Relaxed structures from a DFT study of AlMe2(OiPr) adsorbed on hydroxylated wurtzite ZnO(10-10), with 3.0 terminal OH, 3.0 bridging OH and 3.0 H2O per nm²

They can include metastable forms and reference structures, such as a clean host or a free molecule. Learned potentials proposed many of the starting structures, and made any amorphous part.

A slab (AlC5H45O81Zn64), relaxed in r2SCAN+rVV10 with the first 88 atoms held:
196
Lattice="12.9027 0 0 0 10.3924 0 0 0 38" pbc="T T F"
H 1.854 4.167 5.003
H 8.318 4.17 5.008
H 1.847 9.373 5
H 8.319 9.37 5.009
H 6.069 4.037 5.57
H 12.515 4.037 5.569
H 6.075 9.238 5.571
H 12.517 9.236 5.568
O 1.286 4.003 5.761
O 5.088 4.026 5.765
O 7.744 4.007 5.762
O 11.533 4.026 5.764
O 1.282 9.206 5.76
O 5.092 9.226 5.764
O 7.747 9.205 5.763
O 11.533 9.224 5.76
H 4.942 3.122 6.176
H 11.389 3.121 6.174
H 4.946 8.321 6.171
H 11.388 8.32 6.169
H 1.544 2.453 6.562
H 7.999 2.456 6.565
H 1.546 7.647 6.561
H 8.002 7.651 6.565
O 4.84 1.925 7.349
O 11.291 1.925 7.347
Zn 1.596 5.087 7.326
Zn 8.048 5.091 7.327
O 4.841 7.121 7.347
O 11.292 7.121 7.347
Zn 1.595 10.286 7.326
Zn 8.048 10.287 7.33
Zn 4.858 0.016 7.388
Zn 11.307 0.016 7.384
O 1.598 1.899 7.387
O 8.049 1.902 7.389
Zn 4.857 5.213 7.388
Zn 11.308 5.212 7.388
O 1.599 7.095 7.386
O 8.051 7.097 7.39
Zn 3.285 2.573 8.286
Zn 6.37 2.577 8.334
Zn 9.738 2.574 8.288
Zn 12.822 2.575 8.333
O 3.223 4.545 8.29
O 9.675 4.546 8.292
Zn 3.287 7.769 8.285
Zn 6.372 7.772 8.333
Zn 9.739 7.77 8.288
Zn 12.823 7.772 8.332
O 3.223 9.742 8.289
O 9.676 9.742 8.292
O 0.008 4.541 8.365
O 6.46 4.542 8.366
O 0.007 9.737 8.365
O 6.46 9.737 8.367
O 3.217 1.942 10.145
O 9.669 1.943 10.146
O 3.217 7.139 10.144
O 9.669 7.139 10.147
O 0 1.941 10.18
O 6.451 1.942 10.181
Zn 0.002 5.164 10.217
Zn 3.221 5.161 10.169
Zn 6.453 5.164 10.218
Zn 9.673 5.161 10.171
O 0 7.138 10.18
O 6.451 7.138 10.181
Zn 0.001 10.359 10.217
Zn 3.221 10.357 10.169
Zn 6.452 10.36 10.218
Zn 9.673 10.357 10.171
Zn 1.617 2.58 11.08
Zn 4.825 2.575 11.082
Zn 8.068 2.58 11.08
Zn 11.278 2.576 11.082
O 1.624 4.546 11.136
O 4.824 4.545 11.131
O 8.075 4.546 11.136
O 11.277 4.545 11.132
Zn 1.617 7.777 11.079
Zn 4.826 7.771 11.081
Zn 8.068 7.777 11.08
Zn 11.279 7.772 11.082
O 1.623 9.742 11.136
O 4.824 9.74 11.131
O 8.075 9.743 11.136
O 11.276 9.74 11.132
O 8.049 7.154 12.94
O 11.291 7.153 12.948
O 1.608 1.963 12.954
O 4.836 1.96 12.957
O 8.048 1.965 12.951
O 11.292 1.96 12.954
Zn 1.615 5.191 12.99
Zn 4.834 5.184 12.989
Zn 8.056 5.187 12.988
Zn 11.293 5.182 12.982
O 1.619 7.16 12.96
O 4.822 7.158 12.969
Zn 1.622 10.384 12.991
Zn 4.831 10.378 12.986
Zn 8.059 10.391 12.986
Zn 11.289 10.382 12.982
Zn -0.001 2.575 13.906
Zn 3.221 2.6 13.882
Zn 6.446 2.577 13.916
Zn 9.667 2.581 13.875
O 0.006 4.552 13.919
O 3.218 4.577 13.941
O 6.45 4.553 13.92
O 9.673 4.552 13.895
Zn 0 7.783 13.883
Zn 3.217 7.76 13.941
Zn 6.45 7.786 13.891
Zn 9.663 7.782 13.86
O 3.223 9.733 13.914
O 0.004 9.758 13.913
O 6.452 9.762 13.918
O 9.671 9.754 13.901
Zn 9.743 0.001 15.748
O 3.222 1.958 15.721
O 9.658 1.964 15.724
Zn 9.742 5.183 15.738
O 9.656 7.145 15.7
O 6.471 7.162 15.747
O 12.887 7.154 15.745
O 6.452 1.966 15.792
O 12.888 1.962 15.783
Zn 3.308 5.192 15.805
Zn 6.391 5.194 15.777
Zn 12.824 5.19 15.768
O 3.196 7.161 15.841
Zn 3.31 10.384 15.755
Zn 6.395 10.387 15.781
Zn 12.831 10.383 15.773
Zn 11.251 7.835 16.633
Zn 1.621 2.461 16.745
Zn 4.824 2.637 16.705
Zn 11.263 2.63 16.702
O 1.598 4.487 16.692
O 4.852 4.542 16.738
O 8.073 4.516 16.693
O 11.282 4.543 16.728
Zn 4.872 7.835 16.725
O 1.617 9.723 16.672
O 4.847 9.742 16.728
O 8.073 9.701 16.691
O 11.282 9.736 16.719
Zn 8.07 2.512 16.771
Zn 1.573 7.726 16.767
Zn 8.071 7.689 16.76
H 8.146 5.084 17.509
H 1.659 10.278 17.503
H 8.121 10.252 17.517
H 1.606 4.835 17.6
H 11.191 5.717 17.841
H 11.187 0.544 17.918
H 4.742 0.556 17.92
H 4.988 5.773 17.986
O 1.924 1.367 18.299
O 8.384 1.417 18.323
O 11.035 1.447 18.32
O 4.584 1.459 18.323
O 8.458 6.622 18.313
O 11.097 6.629 18.273
O 5.141 6.693 18.324
H 3.599 1.463 18.508
H 10.052 1.454 18.515
H 10.126 6.669 18.526
O 1.071 6.966 18.496
H 0.108 6.961 18.617
H 3.332 4.423 18.874
H 7.827 6.728 19.031
H 3.45 9.27 18.968
H 1.388 1.546 19.076
H 7.826 1.579 19.089
H 4.446 6.92 19.059
H 1.811 3.874 19.587
C 2.635 4.591 19.705
H 5.722 8.775 19.817
Al 1.97 6.437 20.013
O 3.417 7.469 19.964
C 3.568 8.887 19.997
C 4.972 9.222 20.474
H 1.508 9.36 20.473
H 5.126 10.302 20.483
H 3.169 4.263 20.604
H 2.673 0.226 20.912
C 2.51 9.539 20.868
H 12.873 5.82 21.495
C 0.714 6.625 21.51
H 0.157 7.566 21.515
H 5.122 8.832 21.483
H 2.554 9.138 21.883
H 1.22 6.555 22.478

A slab (AlC5H45O81Zn64), relaxed in r2SCAN+rVV10 with the first 88 atoms held:
196
Lattice="12.9027 0 0 0 10.3924 0 0 0 38" pbc="T T F"
H 1.854 4.167 5.003
H 8.318 4.17 5.008
H 1.847 9.373 5
H 8.319 9.37 5.009
H 6.069 4.037 5.57
H 12.515 4.037 5.569
H 6.075 9.238 5.571
H 12.517 9.236 5.568
O 1.286 4.003 5.761
O 5.088 4.026 5.765
O 7.744 4.007 5.762
O 11.533 4.026 5.764
O 1.282 9.206 5.76
O 5.092 9.226 5.764
O 7.747 9.205 5.763
O 11.533 9.224 5.76
H 4.942 3.122 6.176
H 11.389 3.121 6.174
H 4.946 8.321 6.171
H 11.388 8.32 6.169
H 1.544 2.453 6.562
H 7.999 2.456 6.565
H 1.546 7.647 6.561
H 8.002 7.651 6.565
O 4.84 1.925 7.349
O 11.291 1.925 7.347
Zn 1.596 5.087 7.326
Zn 8.048 5.091 7.327
O 4.841 7.121 7.347
O 11.292 7.121 7.347
Zn 1.595 10.286 7.326
Zn 8.048 10.287 7.33
Zn 4.858 0.016 7.388
Zn 11.307 0.016 7.384
O 1.598 1.899 7.387
O 8.049 1.902 7.389
Zn 4.857 5.213 7.388
Zn 11.308 5.212 7.388
O 1.599 7.095 7.386
O 8.051 7.097 7.39
Zn 3.285 2.573 8.286
Zn 6.37 2.577 8.334
Zn 9.738 2.574 8.288
Zn 12.822 2.575 8.333
O 3.223 4.545 8.29
O 9.675 4.546 8.292
Zn 3.287 7.769 8.285
Zn 6.372 7.772 8.333
Zn 9.739 7.77 8.288
Zn 12.823 7.772 8.332
O 3.223 9.742 8.289
O 9.676 9.742 8.292
O 0.008 4.541 8.365
O 6.46 4.542 8.366
O 0.007 9.737 8.365
O 6.46 9.737 8.367
O 3.217 1.942 10.145
O 9.669 1.943 10.146
O 3.217 7.139 10.144
O 9.669 7.139 10.147
O 0 1.941 10.18
O 6.451 1.942 10.181
Zn 0.002 5.164 10.217
Zn 3.221 5.161 10.169
Zn 6.453 5.164 10.218
Zn 9.673 5.161 10.171
O 0 7.138 10.18
O 6.451 7.138 10.181
Zn 0.001 10.359 10.217
Zn 3.221 10.357 10.169
Zn 6.452 10.36 10.218
Zn 9.673 10.357 10.171
Zn 1.617 2.58 11.08
Zn 4.825 2.575 11.082
Zn 8.068 2.58 11.08
Zn 11.278 2.576 11.082
O 1.624 4.546 11.136
O 4.824 4.545 11.131
O 8.075 4.546 11.136
O 11.277 4.545 11.132
Zn 1.617 7.777 11.079
Zn 4.826 7.771 11.081
Zn 8.068 7.777 11.08
Zn 11.279 7.772 11.082
O 1.623 9.742 11.136
O 4.824 9.74 11.131
O 8.075 9.743 11.136
O 11.276 9.74 11.132
O 8.048 1.963 12.95
O 8.046 7.155 12.943
O 1.606 1.962 12.952
O 4.838 1.958 12.954
O 11.29 1.959 12.953
Zn 1.614 5.192 12.989
Zn 4.835 5.184 12.988
Zn 8.054 5.188 12.988
Zn 11.29 5.184 12.981
O 1.617 7.161 12.961
O 4.823 7.158 12.969
O 11.291 7.155 12.951
Zn 1.621 10.383 12.992
Zn 4.831 10.376 12.987
Zn 8.057 10.389 12.987
Zn 11.289 10.381 12.983
Zn 3.221 2.599 13.874
Zn 6.447 2.576 13.913
Zn 9.666 2.58 13.875
Zn 12.9 2.576 13.903
O 0.003 4.553 13.915
O 3.218 4.576 13.936
O 6.449 4.553 13.922
O 9.671 4.552 13.895
Zn 0.001 7.784 13.889
Zn 3.216 7.761 13.941
Zn 6.447 7.783 13.9
Zn 9.661 7.782 13.862
O 3.223 9.733 13.918
O 0.004 9.758 13.916
O 6.45 9.759 13.922
O 9.67 9.754 13.902
Zn 9.742 0.002 15.749
O 3.226 1.953 15.709
O 9.658 1.966 15.724
Zn 9.739 5.182 15.739
O 9.655 7.145 15.702
O 6.454 1.959 15.787
O 12.885 1.963 15.778
Zn 3.306 5.195 15.796
Zn 6.388 5.194 15.778
Zn 12.819 5.194 15.762
O 3.195 7.163 15.838
O 6.462 7.162 15.759
O 12.893 7.158 15.756
Zn 3.311 10.38 15.762
Zn 6.389 10.379 15.785
Zn 12.832 10.383 15.777
Zn 11.251 7.838 16.634
Zn 1.623 2.469 16.727
Zn 4.825 2.632 16.692
Zn 11.264 2.631 16.702
O 1.596 4.494 16.676
O 4.844 4.536 16.733
O 8.069 4.516 16.694
O 11.281 4.545 16.728
Zn 4.861 7.829 16.749
O 1.616 9.723 16.679
O 4.845 9.736 16.744
O 8.072 9.7 16.692
O 11.28 9.738 16.72
Zn 8.069 2.51 16.767
Zn 1.582 7.726 16.781
Zn 8.07 7.688 16.762
H 8.141 5.081 17.511
H 1.658 10.277 17.51
H 8.12 10.252 17.517
H 1.586 4.827 17.59
H 11.195 5.718 17.841
H 11.185 0.548 17.923
H 4.76 0.568 17.93
H 4.964 5.728 17.949
O 1.943 1.385 18.277
O 8.379 1.419 18.323
O 4.596 1.474 18.321
O 11.03 1.452 18.321
O 5.09 6.645 18.317
O 8.458 6.623 18.317
O 11.102 6.63 18.275
H 3.604 1.471 18.487
H 10.046 1.458 18.514
H 10.131 6.67 18.527
O 1.099 6.967 18.518
H 0.132 6.977 18.614
H 7.83 6.735 19.037
H 1.47 1.63 19.077
H 7.818 1.584 19.086
H 2.973 4.126 19.054
H 4.431 6.798 19.1
H 3.388 9.524 19.096
H 1.273 3.852 19.482
C 2.186 4.388 19.773
H 5.636 8.711 19.947
Al 1.859 6.319 20.073
H 1.941 9.34 20.099
C 3.023 9.479 20.127
O 3.451 7.106 20.159
H 3.239 0.045 20.604
H 2.499 3.939 20.723
C 3.708 8.331 20.845
C 5.208 8.551 20.942
H 12.547 6.376 21.382
H 5.694 7.685 21.394
C 0.64 6.808 21.533
H 5.428 9.43 21.549
H 0.495 7.887 21.639
H 3.298 8.244 21.861
H 0.989 6.441 22.503

A slab (AlC5H45O81Zn64), relaxed in r2SCAN+rVV10 with the first 88 atoms held:
196
Lattice="12.9027 0 0 0 10.3924 0 0 0 38" pbc="T T F"
H 1.854 4.167 5.003
H 8.318 4.17 5.008
H 1.847 9.373 5
H 8.319 9.37 5.009
H 6.069 4.037 5.57
H 12.515 4.037 5.569
H 6.075 9.238 5.571
H 12.517 9.236 5.568
O 1.286 4.003 5.761
O 5.088 4.026 5.765
O 7.744 4.007 5.762
O 11.533 4.026 5.764
O 1.282 9.206 5.76
O 5.092 9.226 5.764
O 7.747 9.205 5.763
O 11.533 9.224 5.76
H 4.942 3.122 6.176
H 11.389 3.121 6.174
H 4.946 8.321 6.171
H 11.388 8.32 6.169
H 1.544 2.453 6.562
H 7.999 2.456 6.565
H 1.546 7.647 6.561
H 8.002 7.651 6.565
O 4.84 1.925 7.349
O 11.291 1.925 7.347
Zn 1.596 5.087 7.326
Zn 8.048 5.091 7.327
O 4.841 7.121 7.347
O 11.292 7.121 7.347
Zn 1.595 10.286 7.326
Zn 8.048 10.287 7.33
Zn 4.858 0.016 7.388
Zn 11.307 0.016 7.384
O 1.598 1.899 7.387
O 8.049 1.902 7.389
Zn 4.857 5.213 7.388
Zn 11.308 5.212 7.388
O 1.599 7.095 7.386
O 8.051 7.097 7.39
Zn 3.285 2.573 8.286
Zn 6.37 2.577 8.334
Zn 9.738 2.574 8.288
Zn 12.822 2.575 8.333
O 3.223 4.545 8.29
O 9.675 4.546 8.292
Zn 3.287 7.769 8.285
Zn 6.372 7.772 8.333
Zn 9.739 7.77 8.288
Zn 12.823 7.772 8.332
O 3.223 9.742 8.289
O 9.676 9.742 8.292
O 0.008 4.541 8.365
O 6.46 4.542 8.366
O 0.007 9.737 8.365
O 6.46 9.737 8.367
O 3.217 1.942 10.145
O 9.669 1.943 10.146
O 3.217 7.139 10.144
O 9.669 7.139 10.147
O 0 1.941 10.18
O 6.451 1.942 10.181
Zn 0.002 5.164 10.217
Zn 3.221 5.161 10.169
Zn 6.453 5.164 10.218
Zn 9.673 5.161 10.171
O 0 7.138 10.18
O 6.451 7.138 10.181
Zn 0.001 10.359 10.217
Zn 3.221 10.357 10.169
Zn 6.452 10.36 10.218
Zn 9.673 10.357 10.171
Zn 1.617 2.58 11.08
Zn 4.825 2.575 11.082
Zn 8.068 2.58 11.08
Zn 11.278 2.576 11.082
O 1.624 4.546 11.136
O 4.824 4.545 11.131
O 8.075 4.546 11.136
O 11.277 4.545 11.132
Zn 1.617 7.777 11.079
Zn 4.826 7.771 11.081
Zn 8.068 7.777 11.08
Zn 11.279 7.772 11.082
O 1.623 9.742 11.136
O 4.824 9.74 11.131
O 8.075 9.743 11.136
O 11.276 9.74 11.132
O 8.049 7.154 12.94
O 11.291 7.153 12.948
O 1.608 1.963 12.954
O 4.836 1.96 12.957
O 8.048 1.965 12.951
O 11.292 1.96 12.954
Zn 1.615 5.191 12.99
Zn 4.834 5.184 12.989
Zn 8.056 5.187 12.988
Zn 11.293 5.182 12.982
O 1.619 7.16 12.96
O 4.822 7.158 12.969
Zn 1.622 10.384 12.991
Zn 4.832 10.377 12.986
Zn 8.059 10.391 12.986
Zn 11.289 10.382 12.982
Zn 0 2.575 13.907
Zn 3.221 2.6 13.882
Zn 6.446 2.577 13.916
Zn 9.667 2.58 13.875
O 0.006 4.552 13.919
O 3.218 4.577 13.942
O 6.45 4.553 13.92
O 9.673 4.551 13.895
Zn 0 7.783 13.883
Zn 3.217 7.759 13.941
Zn 6.45 7.785 13.892
Zn 9.663 7.782 13.861
O 3.223 9.732 13.915
O 0.004 9.758 13.913
O 6.452 9.762 13.918
O 9.671 9.753 13.901
Zn 9.743 0.001 15.748
O 3.222 1.957 15.721
O 9.658 1.964 15.724
Zn 9.742 5.182 15.738
O 9.656 7.145 15.7
O 6.471 7.161 15.747
O 12.888 7.153 15.745
O 6.452 1.965 15.792
O 12.888 1.962 15.783
Zn 3.308 5.191 15.805
Zn 6.391 5.193 15.777
Zn 12.824 5.189 15.768
O 3.196 7.161 15.841
Zn 3.311 10.383 15.755
Zn 6.395 10.386 15.781
Zn 12.831 10.382 15.773
Zn 11.252 7.835 16.633
Zn 1.621 2.461 16.746
Zn 4.824 2.636 16.705
Zn 11.263 2.63 16.702
O 1.598 4.487 16.692
O 4.853 4.542 16.738
O 8.073 4.516 16.692
O 11.282 4.543 16.728
Zn 4.872 7.834 16.726
O 1.618 9.723 16.672
O 4.847 9.741 16.729
O 8.073 9.7 16.691
O 11.282 9.736 16.718
Zn 8.07 2.511 16.77
Zn 1.574 7.726 16.767
Zn 8.071 7.688 16.76
H 8.146 5.083 17.509
H 1.659 10.278 17.503
H 8.121 10.251 17.517
H 1.605 4.837 17.6
H 11.192 5.716 17.841
H 11.187 0.543 17.918
H 4.741 0.554 17.92
H 4.988 5.771 17.987
O 1.924 1.365 18.299
O 8.385 1.417 18.323
O 11.036 1.446 18.32
O 4.584 1.458 18.323
O 8.459 6.621 18.313
O 11.098 6.628 18.273
O 5.141 6.691 18.325
H 3.6 1.462 18.509
H 10.053 1.454 18.515
H 10.127 6.668 18.526
O 1.071 6.966 18.496
H 0.108 6.959 18.616
H 3.329 4.421 18.875
H 7.827 6.727 19.031
H 3.454 9.269 18.972
H 1.388 1.543 19.076
H 7.828 1.579 19.089
H 4.446 6.918 19.06
H 1.809 3.873 19.59
C 2.633 4.59 19.706
H 5.725 8.767 19.823
Al 1.97 6.436 20.014
O 3.418 7.467 19.966
C 3.571 8.884 20.001
C 4.975 9.216 20.479
H 1.511 9.36 20.478
H 5.132 10.296 20.489
H 3.168 4.263 20.606
H 2.679 0.223 20.918
C 2.513 9.537 20.873
H 12.878 5.818 21.503
C 0.714 6.627 21.511
H 0.15 7.565 21.508
H 5.123 8.825 21.488
H 2.557 9.134 21.887
H 1.221 6.569 22.479

A slab (AlC5H45O81Zn64), relaxed in r2SCAN+rVV10 with the first 88 atoms held:
196
Lattice="12.9027 0 0 0 10.3924 0 0 0 38" pbc="T T F"
H 1.854 4.167 5.003
H 8.318 4.17 5.008
H 1.847 9.373 5
H 8.319 9.37 5.009
H 6.069 4.037 5.57
H 12.515 4.037 5.569
H 6.075 9.238 5.571
H 12.517 9.236 5.568
O 1.286 4.003 5.761
O 5.088 4.026 5.765
O 7.744 4.007 5.762
O 11.533 4.026 5.764
O 1.282 9.206 5.76
O 5.092 9.226 5.764
O 7.747 9.205 5.763
O 11.533 9.224 5.76
H 4.942 3.122 6.176
H 11.389 3.121 6.174
H 4.946 8.321 6.171
H 11.388 8.32 6.169
H 1.544 2.453 6.562
H 7.999 2.456 6.565
H 1.546 7.647 6.561
H 8.002 7.651 6.565
O 4.84 1.925 7.349
O 11.291 1.925 7.347
Zn 1.596 5.087 7.326
Zn 8.048 5.091 7.327
O 4.841 7.121 7.347
O 11.292 7.121 7.347
Zn 1.595 10.286 7.326
Zn 8.048 10.287 7.33
Zn 4.858 0.016 7.388
Zn 11.307 0.016 7.384
O 1.598 1.899 7.387
O 8.049 1.902 7.389
Zn 4.857 5.213 7.388
Zn 11.308 5.212 7.388
O 1.599 7.095 7.386
O 8.051 7.097 7.39
Zn 3.285 2.573 8.286
Zn 6.37 2.577 8.334
Zn 9.738 2.574 8.288
Zn 12.822 2.575 8.333
O 3.223 4.545 8.29
O 9.675 4.546 8.292
Zn 3.287 7.769 8.285
Zn 6.372 7.772 8.333
Zn 9.739 7.77 8.288
Zn 12.823 7.772 8.332
O 3.223 9.742 8.289
O 9.676 9.742 8.292
O 0.008 4.541 8.365
O 6.46 4.542 8.366
O 0.007 9.737 8.365
O 6.46 9.737 8.367
O 3.217 1.942 10.145
O 9.669 1.943 10.146
O 3.217 7.139 10.144
O 9.669 7.139 10.147
O 0 1.941 10.18
O 6.451 1.942 10.181
Zn 0.002 5.164 10.217
Zn 3.221 5.161 10.169
Zn 6.453 5.164 10.218
Zn 9.673 5.161 10.171
O 0 7.138 10.18
O 6.451 7.138 10.181
Zn 0.001 10.359 10.217
Zn 3.221 10.357 10.169
Zn 6.452 10.36 10.218
Zn 9.673 10.357 10.171
Zn 1.617 2.58 11.08
Zn 4.825 2.575 11.082
Zn 8.068 2.58 11.08
Zn 11.278 2.576 11.082
O 1.624 4.546 11.136
O 4.824 4.545 11.131
O 8.075 4.546 11.136
O 11.277 4.545 11.132
Zn 1.617 7.777 11.079
Zn 4.826 7.771 11.081
Zn 8.068 7.777 11.08
Zn 11.279 7.772 11.082
O 1.623 9.742 11.136
O 4.824 9.74 11.131
O 8.075 9.743 11.136
O 11.276 9.74 11.132
O 1.596 1.959 12.943
O 1.6 7.16 12.949
O 4.841 1.957 12.95
O 8.07 1.963 12.961
O 11.277 1.961 12.969
Zn 1.609 5.193 12.986
Zn 4.84 5.184 12.982
Zn 8.074 5.186 12.992
Zn 11.285 5.18 12.987
O 4.842 7.155 12.953
O 8.059 7.157 12.952
O 11.291 7.155 12.954
Zn 1.605 10.384 12.988
Zn 4.84 10.378 12.981
Zn 8.067 10.387 12.99
Zn 11.287 10.38 12.988
Zn 3.212 2.585 13.862
Zn 6.454 2.585 13.889
Zn 9.67 2.563 13.941
Zn 12.9 2.586 13.902
O 9.676 4.535 13.914
O 0.003 4.562 13.919
O 3.221 4.556 13.902
O 6.456 4.559 13.914
Zn 3.217 7.776 13.874
Zn 6.451 7.769 13.906
Zn 9.673 7.794 13.875
Zn 12.901 7.773 13.912
O 0 9.75 13.923
O 3.221 9.748 13.895
O 6.456 9.746 13.915
O 9.671 9.771 13.937
O 3.206 1.947 15.702
Zn 3.296 5.197 15.748
O 9.679 7.148 15.71
O 3.211 7.16 15.724
Zn 3.292 10.377 15.739
O 0.013 1.966 15.763
O 6.444 1.956 15.755
O 9.65 1.962 15.837
Zn 6.383 5.182 15.776
Zn 9.765 5.182 15.757
Zn 12.848 5.185 15.781
O 0.007 7.158 15.786
O 6.439 7.154 15.782
Zn 6.373 10.384 15.762
Zn 9.76 10.386 15.8
Zn 12.841 10.39 15.78
Zn 4.803 2.639 16.633
Zn 11.312 2.636 16.749
O 1.625 4.504 16.691
O 4.832 4.539 16.72
O 8.072 4.52 16.672
O 11.302 4.542 16.733
Zn 8.079 7.65 16.738
Zn 4.817 7.825 16.703
Zn 11.279 7.831 16.689
O 1.622 9.711 16.693
O 4.833 9.738 16.727
O 8.05 9.677 16.676
O 11.301 9.736 16.74
Zn 1.622 2.492 16.762
Zn 8.037 2.524 16.776
Zn 1.621 7.706 16.767
H 1.673 5.056 17.517
H 8.115 5.074 17.505
H 1.696 10.276 17.51
H 8.039 10.009 17.59
H 4.75 0.518 17.839
H 4.737 5.742 17.925
H 11.21 5.763 17.914
H 11.43 0.549 17.964
O 2.014 1.425 18.316
O 4.657 1.43 18.273
O 11.536 1.468 18.33
O 8.393 6.547 18.283
O 1.931 6.615 18.322
O 4.582 6.646 18.322
O 11.048 6.667 18.311
H 3.687 1.47 18.527
O 7.554 1.775 18.519
H 3.598 6.652 18.514
H 10.06 6.656 18.488
H 6.586 1.79 18.609
H 1.389 1.533 19.039
H 9.381 9.281 19.044
H 10.869 1.595 19.115
H 1.369 6.779 19.084
H 7.918 6.795 19.081
H 11.022 4.133 19.426
H 7.672 9.017 19.452
H 9.305 4.396 19.77
C 8.586 9.547 19.753
Al 8.287 1.09 20.07
O 9.89 1.84 20.181
C 10.28 4.21 20.227
H 8.886 9.096 20.706
H 10.541 5.071 20.845
H 12.375 2.536 20.868
C 10.263 2.923 21.03
H 6.086 1.109 21.396
C 7.067 1.578 21.527
H 6.887 2.656 21.595
C 11.617 2.625 21.651
H 9.515 3.007 21.829
H 11.587 1.687 22.207
H 11.919 3.425 22.33
H 7.432 1.257 22.507

A slab (AlC5H45O81Zn64), relaxed in r2SCAN+rVV10 with the first 88 atoms held:
196
Lattice="12.9027 0 0 0 10.3924 0 0 0 38" pbc="T T F"
H 1.854 4.167 5.003
H 8.318 4.17 5.008
H 1.847 9.373 5
H 8.319 9.37 5.009
H 6.069 4.037 5.57
H 12.515 4.037 5.569
H 6.075 9.238 5.571
H 12.517 9.236 5.568
O 1.286 4.003 5.761
O 5.088 4.026 5.765
O 7.744 4.007 5.762
O 11.533 4.026 5.764
O 1.282 9.206 5.76
O 5.092 9.226 5.764
O 7.747 9.205 5.763
O 11.533 9.224 5.76
H 4.942 3.122 6.176
H 11.389 3.121 6.174
H 4.946 8.321 6.171
H 11.388 8.32 6.169
H 1.544 2.453 6.562
H 7.999 2.456 6.565
H 1.546 7.647 6.561
H 8.002 7.651 6.565
O 4.84 1.925 7.349
O 11.291 1.925 7.347
Zn 1.596 5.087 7.326
Zn 8.048 5.091 7.327
O 4.841 7.121 7.347
O 11.292 7.121 7.347
Zn 1.595 10.286 7.326
Zn 8.048 10.287 7.33
Zn 4.858 0.016 7.388
Zn 11.307 0.016 7.384
O 1.598 1.899 7.387
O 8.049 1.902 7.389
Zn 4.857 5.213 7.388
Zn 11.308 5.212 7.388
O 1.599 7.095 7.386
O 8.051 7.097 7.39
Zn 3.285 2.573 8.286
Zn 6.37 2.577 8.334
Zn 9.738 2.574 8.288
Zn 12.822 2.575 8.333
O 3.223 4.545 8.29
O 9.675 4.546 8.292
Zn 3.287 7.769 8.285
Zn 6.372 7.772 8.333
Zn 9.739 7.77 8.288
Zn 12.823 7.772 8.332
O 3.223 9.742 8.289
O 9.676 9.742 8.292
O 0.008 4.541 8.365
O 6.46 4.542 8.366
O 0.007 9.737 8.365
O 6.46 9.737 8.367
O 3.217 1.942 10.145
O 9.669 1.943 10.146
O 3.217 7.139 10.144
O 9.669 7.139 10.147
O 0 1.941 10.18
O 6.451 1.942 10.181
Zn 0.002 5.164 10.217
Zn 3.221 5.161 10.169
Zn 6.453 5.164 10.218
Zn 9.673 5.161 10.171
O 0 7.138 10.18
O 6.451 7.138 10.181
Zn 0.001 10.359 10.217
Zn 3.221 10.357 10.169
Zn 6.452 10.36 10.218
Zn 9.673 10.357 10.171
Zn 1.617 2.58 11.08
Zn 4.825 2.575 11.082
Zn 8.068 2.58 11.08
Zn 11.278 2.576 11.082
O 1.624 4.546 11.136
O 4.824 4.545 11.131
O 8.075 4.546 11.136
O 11.277 4.545 11.132
Zn 1.617 7.777 11.079
Zn 4.826 7.771 11.081
Zn 8.068 7.777 11.08
Zn 11.279 7.772 11.082
O 1.623 9.742 11.136
O 4.824 9.74 11.131
O 8.075 9.743 11.136
O 11.276 9.74 11.132
O 1.597 7.152 12.943
O 8.047 7.161 12.948
Zn 1.598 0.011 12.973
Zn 8.046 0.001 12.991
O 1.639 1.978 12.979
O 4.84 1.967 12.977
O 8.034 1.97 12.963
O 11.299 1.965 12.954
Zn 1.618 5.183 12.989
Zn 4.84 5.177 12.988
Zn 8.058 5.191 12.988
Zn 11.294 5.187 12.982
O 4.846 7.154 12.955
O 11.289 7.156 12.95
Zn 4.849 10.389 12.978
Zn 11.277 10.387 12.974
Zn 0.008 2.592 13.899
Zn 9.666 2.592 13.867
O 3.223 4.539 13.907
O 0.005 4.564 13.92
O 6.456 4.554 13.925
O 9.675 4.562 13.896
Zn 3.213 7.782 13.856
Zn 6.453 7.79 13.907
Zn 9.667 7.785 13.869
Zn 12.899 7.772 13.901
O 12.896 9.749 13.887
O 3.215 9.759 13.872
O 6.445 9.77 13.95
O 9.665 9.757 13.89
Zn 3.247 2.572 13.968
Zn 6.44 2.577 13.961
Zn 3.252 0.031 15.688
Zn 9.748 0.007 15.733
Zn 12.802 0.004 15.728
O 9.676 1.97 15.712
Zn 9.768 5.201 15.741
O 3.191 7.13 15.69
O 9.667 7.163 15.713
Zn 6.37 0.021 15.816
O 0.018 1.97 15.768
Zn 3.294 5.164 15.752
Zn 6.393 5.184 15.779
Zn 12.838 5.18 15.783
O 12.888 7.149 15.771
O 6.468 7.161 15.778
O 3.291 1.986 15.878
O 6.433 1.984 15.857
Zn 4.812 7.79 16.617
O 1.59 9.691 16.599
Zn 11.285 2.633 16.684
O 1.613 4.498 16.712
O 8.091 4.528 16.679
O 11.29 4.539 16.73
O 4.838 4.565 16.725
Zn 1.612 7.696 16.727
Zn 11.27 7.833 16.689
O 4.773 9.708 16.656
O 8.07 9.727 16.665
O 11.282 9.742 16.711
Zn 1.618 2.498 16.806
Zn 8.098 2.519 16.774
Zn 8.085 7.721 16.76
Zn 4.885 2.635 16.944
H 1.535 10.239 17.427
H 1.655 5.071 17.525
H 8.143 5.073 17.506
H 8.162 10.275 17.491
H 11.232 0.538 17.884
H 4.703 5.817 17.909
H 11.195 5.753 17.916
H 4.146 9.989 17.895
O 1.634 1.299 18.322
O 8.485 1.429 18.304
O 11.114 1.441 18.309
O 1.914 6.631 18.303
O 4.553 6.724 18.299
O 8.409 6.651 18.321
O 11.047 6.658 18.315
H 10.134 1.459 18.525
H 3.567 6.736 18.487
H 10.059 6.674 18.502
H 6.28 4.634 18.555
H 2.885 0.416 18.701
H 6.641 9.312 18.717
H 3.573 4.266 18.779
O 3.692 10.213 18.827
O 5.209 2.157 18.924
H 0.913 1.399 18.951
H 7.835 1.473 19.011
H 1.353 6.82 19.061
H 7.875 6.886 19.085
C 6.339 4.23 19.563
H 7.293 3.708 19.677
C 6.485 9.682 19.736
C 5.181 3.294 19.838
C 3.809 3.939 19.794
Al 4.993 0.575 19.858
H 3.049 3.221 20.103
H 7.459 9.987 20.128
H 6.319 5.067 20.264
H 6.168 8.816 20.33
H 3.762 4.811 20.45
H 5.321 2.889 20.847
C 4.246 0.829 21.656
H 3.41 1.531 21.722
H 3.866 10.251 21.998
H 4.983 1.143 22.402
